Relaxed structures: I41/amd Sn(110) on P4/mmm TiAlN2(110) [rock salt (100)]

8 cells of Sn(110) on 6 of TiAlN2(110), with [1-10] along [1-10]; the film is strained by +0.2% and −0.9% in the plane and +0.4% along its normal. The learned potential PET-MAD placed the film on the substrate, for up to three pairs of terminations. DFT then relaxed up to 6 Å on each side of the interface, with the rest of the substrate held and the rest of the film rigid, and the same atoms of each slab alone.

The interface (Al36N72Sn48Ti36), relaxed in r2SCAN+rVV10:
192
Lattice="8.2685 0 0 0 12.6197 0 0 0 38.4" pbc="T T F"
N 2.066 2.101 7.445
N 6.2 2.101 7.445
N 2.066 6.307 7.445
N 6.2 6.307 7.445
N 2.066 10.514 7.445
N 6.2 10.514 7.445
N 4.132 -0.001 7.639
N 8.266 -0.001 7.639
N 4.132 4.206 7.639
N 8.266 4.206 7.639
N 4.132 8.412 7.639
N 8.266 8.412 7.639
Al 2.068 0.001 7.662
Al 6.202 0.001 7.662
Ti 4.133 2.103 7.659
Ti 8.267 2.103 7.659
Al 2.068 4.208 7.662
Al 6.202 4.208 7.662
Ti 4.133 6.31 7.659
Ti 8.267 6.31 7.659
Al 2.068 8.414 7.662
Al 6.202 8.414 7.662
Ti 4.133 10.517 7.659
Ti 8.267 10.517 7.659
N 4.132 2.102 9.623
N 8.266 2.102 9.623
N 4.132 6.308 9.623
N 8.266 6.308 9.623
N 4.132 10.515 9.623
N 8.266 10.515 9.623
Al 0 0 9.651
N 2.066 0 9.67
Al 4.134 0 9.651
N 6.2 0 9.67
Ti 2.065 2.101 9.668
Ti 6.199 2.101 9.668
Al 0 4.207 9.651
N 2.066 4.206 9.67
Al 4.134 4.207 9.651
N 6.2 4.206 9.67
Ti 2.065 6.308 9.668
Ti 6.199 6.308 9.668
Al 0 8.413 9.651
N 2.066 8.413 9.67
Al 4.134 8.413 9.651
N 6.2 8.413 9.67
Ti 2.065 10.515 9.668
Ti 6.199 10.515 9.668
Al 2.068 0.001 11.711
N 4.134 0.001 11.7
Al 6.202 0.001 11.711
N 8.268 0.001 11.7
N 2.066 2.103 11.711
Ti 4.133 2.102 11.689
N 6.2 2.103 11.711
Ti 8.267 2.102 11.689
Al 2.068 4.207 11.711
N 4.134 4.207 11.7
Al 6.202 4.207 11.711
N 8.268 4.207 11.7
N 2.066 6.309 11.711
Ti 4.133 6.309 11.689
N 6.2 6.309 11.711
Ti 8.267 6.309 11.689
Al 2.068 8.414 11.711
N 4.134 8.414 11.7
Al 6.202 8.414 11.711
N 8.268 8.414 11.7
N 2.066 10.516 11.711
Ti 4.133 10.516 11.689
N 6.2 10.516 11.711
Ti 8.267 10.516 11.689
Al -0.001 0.001 13.784
N 6.201 -0.001 13.758
N 0 2.101 13.75
Ti 2.067 2.099 13.808
N 4.131 2.106 13.754
Ti 6.196 2.098 13.806
Al 0 4.203 13.778
N 2.07 4.206 13.76
Al 4.133 4.207 13.789
N 6.198 4.206 13.759
Ti 2.063 6.311 13.808
N 4.132 6.306 13.753
Ti 6.198 6.313 13.808
N 8.267 6.312 13.752
N 2.064 8.415 13.76
Al 4.135 8.418 13.78
N 6.204 8.413 13.759
Al 8.266 8.414 13.788
Ti 2.062 10.518 13.807
N 4.135 10.515 13.751
Ti 6.201 10.516 13.812
N 8.265 10.514 13.756
N 2.066 12.618 13.757
Al 4.134 12.612 13.781
N 0.002 -0.001 15.789
N 2.063 2.097 15.85
N 6.198 2.098 15.849
N 4.132 4.205 15.801
Al 6.217 4.206 15.848
N 8.267 4.204 15.774
N 4.136 8.414 15.779
N 8.267 8.414 15.803
N 2.064 10.52 15.85
N 4.135 12.616 15.782
Al 6.203 0 15.871
Ti 4.138 2.077 15.861
Ti 8.257 2.099 15.866
Al 2.05 4.207 15.853
N 2.062 6.313 15.851
Ti 4.134 6.332 15.862
N 6.196 6.312 15.852
Ti 8.257 6.302 15.863
Al 2.076 8.417 15.86
Al 6.195 8.411 15.87
Ti 0.006 10.527 15.872
Ti 4.121 10.517 15.87
N 6.199 10.516 15.856
Al 2.07 12.614 15.87
N 2.074 0 17.824
N 6.211 0.005 17.822
Ti 2.059 2.101 17.846
N 2.1 4.207 17.809
N 6.184 4.203 17.791
N 2.057 8.414 17.802
N 6.229 8.405 17.83
Ti 6.181 2.113 17.878
N 8.253 2.122 17.923
Al 4.135 4.21 17.889
Ti 2.047 6.31 17.86
N 4.102 6.31 17.949
Ti 6.185 6.303 17.884
N 8.245 6.283 17.94
Ti 2.052 10.522 17.885
N 4.12 10.496 17.925
Ti 6.192 10.514 17.851
N 4.108 2.107 17.963
Al 0.012 8.4 17.981
N 8.24 10.516 17.97
Al 8.264 0.024 18.092
Al 8.261 4.194 18.105
Al 4.121 8.419 18.119
Al 4.141 12.602 18.12
Sn 0.536 0.797 20.847
Sn 0.56 4.014 20.842
Sn 5.224 5.697 20.828
Sn 0.836 7.171 20.849
Sn 1.194 10.356 20.817
Sn 4.707 11.954 20.847
Sn 5.257 2.533 20.86
Sn 4.657 8.811 20.859
Sn 2.836 3.147 22.626
Sn 7.007 11.031 22.584
Sn 6.881 7.859 22.712
Sn 2.677 0.004 22.814
Sn 2.968 6.281 22.769
Sn 6.977 1.524 23.039
Sn 6.964 4.656 22.968
Sn 2.825 9.406 23.043
Sn 4.874 0.732 25.032
Sn 0.816 2.405 24.989
Sn 4.859 3.906 25.013
Sn 0.802 5.534 25.009
Sn 4.919 7.094 25.001
Sn 0.733 8.617 25.037
Sn 4.924 10.28 25.011
Sn 0.746 11.787 25.011
Sn 6.97 0 27.05
Sn 2.835 1.577 27.05
Sn 6.97 3.155 27.05
Sn 2.835 4.732 27.05
Sn 6.97 6.31 27.05
Sn 2.835 7.887 27.05
Sn 6.97 9.465 27.05
Sn 2.835 11.042 27.05
Sn 0.772 0.764 29.181
Sn 4.907 2.342 29.181
Sn 0.772 3.919 29.181
Sn 4.907 5.497 29.181
Sn 0.772 7.074 29.181
Sn 4.907 8.652 29.181
Sn 0.772 10.229 29.181
Sn 4.907 11.807 29.181
Sn 2.853 0.015 31.168
Sn 6.987 1.592 31.168
Sn 2.853 3.17 31.168
Sn 6.987 4.747 31.168
Sn 2.853 6.325 31.168
Sn 6.987 7.902 31.168
Sn 2.853 9.48 31.168
Sn 6.987 11.057 31.168

The strained slab of I41/amd Sn(110) alone (Sn48), relaxed in r2SCAN+rVV10:
48
Lattice="8.2685 0 0 0 12.6197 0 0 0 24" pbc="T T F"
Sn 0.598 1.107 6.801
Sn 4.732 2.684 6.801
Sn 0.598 4.261 6.8
Sn 4.733 5.839 6.8
Sn 0.598 7.417 6.801
Sn 4.732 8.994 6.8
Sn 0.598 10.571 6.8
Sn 4.732 12.149 6.801
Sn 6.596 1.225 8.718
Sn 2.461 2.802 8.719
Sn 6.596 4.38 8.718
Sn 2.462 5.957 8.718
Sn 6.596 7.535 8.719
Sn 2.462 9.112 8.719
Sn 6.596 10.69 8.718
Sn 2.462 12.266 8.719
Sn 4.542 0.888 10.992
Sn 0.408 2.464 10.992
Sn 4.542 4.043 10.992
Sn 0.408 5.619 10.992
Sn 4.542 7.197 10.992
Sn 0.408 8.774 10.992
Sn 4.542 10.353 10.992
Sn 0.408 11.929 10.992
Sn 2.337 1.254 13.018
Sn 6.472 2.832 13.018
Sn 2.337 4.409 13.018
Sn 6.472 5.987 13.018
Sn 2.337 7.564 13.018
Sn 6.472 9.142 13.018
Sn 2.337 10.719 13.018
Sn 6.472 12.296 13.018
Sn 0.274 0.441 15.149
Sn 4.409 2.019 15.149
Sn 0.274 3.596 15.149
Sn 4.409 5.174 15.149
Sn 0.274 6.751 15.149
Sn 4.409 8.329 15.149
Sn 0.274 9.906 15.149
Sn 4.409 11.483 15.149
Sn 6.489 1.269 17.136
Sn 2.355 2.847 17.136
Sn 6.489 4.424 17.136
Sn 2.355 6.002 17.136
Sn 6.489 7.579 17.136
Sn 2.355 9.157 17.136
Sn 6.489 10.734 17.136
Sn 2.355 12.312 17.136
